Relaxed structures: PbHf0.25Sn0.75O3/BaSn0.5Ge0.5O3 on PbHf0.25Sn0.75O3(001)

Each layer is strained to the substrate's lattice, and an alloy is one ordered cell. In a superlattice, the layers' middles were held while the interfaces relaxed.

Bulk BaSn0.5Ge0.5O3, strained in its (001) plane, started from a⁻a⁻c⁻ tilts (BaSn0.5Ge0.5O3), relaxed in r2SCAN:
{"group": "C2/m", "cell": {"a": 9.814, "b": 5.773, "c": 5.773, "beta": 126.03}, "sites": [["Ba", "4i", 0.25, 0, 0.75], ["Ge", "2d", 0, 0.5, 0.5], ["O", "4i", 0.239, 0.5, 0.7388], ["O", "8j", 0.0001, 0.2581, 0.742], ["Sn", "2a", 0, 0, 0]]}

A superlattice of the two layers (11 Ba, 5 Ge, 3 Hf, 72 O, 13 Pb and 16 Sn atoms), relaxed in r2SCAN:
120
Lattice="5.773 0 0 0 5.773 0 -0.0052 0.0738 48.3108" pbc="T T T"
O 4.369 1.477 0.057
O 4.297 4.366 0.069
Ba 2.892 0.005 2.019
O 2.797 2.883 1.987
Ba 5.768 2.892 2.019
O 0.07 0.004 2.08
O 1.39 1.397 4.017
O 4.377 1.394 3.959
Sn 2.88 2.888 4.007
O 1.396 4.385 4.014
O 4.381 4.378 3.958
Ge 0.015 5.776 3.978
O 5.751 5.773 5.88
Ba 5.77 2.888 5.965
Ba 2.89 5.774 5.965
O 2.897 2.888 6.055
O 1.49 1.49 7.937
O 4.283 1.49 7.937
Ge 2.886 2.886 7.937
O 1.49 4.283 7.937
O 4.283 4.283 7.937
Sn 0 5.773 7.937
O 2.887 2.887 9.834
Ba 0 2.887 9.922
Ba 2.886 5.773 9.922
O 0 5.773 10.009
O 1.397 1.397 11.906
O 4.376 1.397 11.906
Sn 2.886 2.887 11.906
O 1.397 4.376 11.906
O 4.376 4.376 11.906
Ge 0 5.773 11.906
O 0 5.773 13.803
Ba 0 2.886 13.89
Ba 2.886 5.773 13.89
O 2.886 2.886 13.978
O 1.491 1.491 15.866
O 4.285 1.492 15.884
Ge 2.885 2.887 15.866
O 1.491 4.282 15.862
O 4.285 4.28 15.88
Sn 0.001 5.772 15.871
Ba 0.011 2.887 17.844
O 2.865 2.891 17.762
O 0.044 5.763 17.936
Ba 2.878 5.772 17.852
O 4.396 1.394 19.775
Sn 2.903 2.889 19.819
O 4.398 4.377 19.798
Ge 5.706 5.777 19.84
O 1.426 1.371 19.883
O 1.429 4.391 19.899
O 0.001 5.789 21.715
Pb 2.622 5.8 21.712
O 2.977 2.824 21.816
Ba 5.753 2.889 21.81
O 1.454 4.338 23.696
O 1.453 1.428 23.76
Sn 2.869 2.877 23.878
Hf 5.739 5.773 23.856
O 4.328 1.462 24.019
O 4.337 4.293 23.989
Pb 2.805 5.664 25.847
Pb 0.009 2.896 25.915
O 2.556 3.053 25.931
O 0.27 5.714 25.916
O 4.076 1.228 27.683
O 4.573 4.096 27.741
Sn 2.893 2.901 27.946
Sn 5.743 5.798 27.936
O 1.194 1.7 28.119
O 1.664 4.577 28.184
Pb 0.013 2.991 29.95
Pb 2.854 0.109 29.967
O 3.249 2.843 29.965
O 5.444 5.782 29.956
O 1.573 4.472 31.748
O 1.331 1.596 31.752
Sn 2.884 2.915 32.014
Hf -0.002 5.801 32.014
O 4.196 1.357 32.279
O 4.438 4.233 32.276
O 0.331 0.052 34.069
Pb 5.735 2.857 34.059
O 2.501 2.974 34.064
Pb 2.929 5.726 34.055
O 4.152 1.314 35.795
O 4.497 4.198 35.805
Sn 2.884 2.926 36.088
Sn -0.003 5.813 36.088
O 1.27 1.654 36.37
O 1.615 4.539 36.38
Pb 2.839 0.126 38.12
O 3.267 2.878 38.112
Pb 0.033 2.995 38.116
O 5.436 5.801 38.107
O 1.334 1.614 39.902
O 1.567 4.49 39.901
Sn 2.89 2.935 40.144
Hf 5.756 5.824 40.147
O 4.2 1.386 40.408
O 4.43 4.262 40.403
O 0.311 0.078 42.202
Pb -0.004 2.87 42.198
O 2.517 3.013 42.189
Pb 2.89 5.72 42.191
O 4.075 1.257 44.025
O 4.558 4.151 44.006
Sn 2.863 2.94 44.202
Sn 0.015 5.838 44.213
O 1.184 1.753 44.416
O 1.686 4.629 44.427
O 3.178 2.919 46.219
O 5.471 5.736 46.226
Pb 2.94 0.133 46.255
Pb 5.715 3.074 46.26
O 1.475 1.473 48.148
Sn 2.887 2.963 48.243
O 1.396 4.369 48.151
Sn 5.761 0.083 48.276
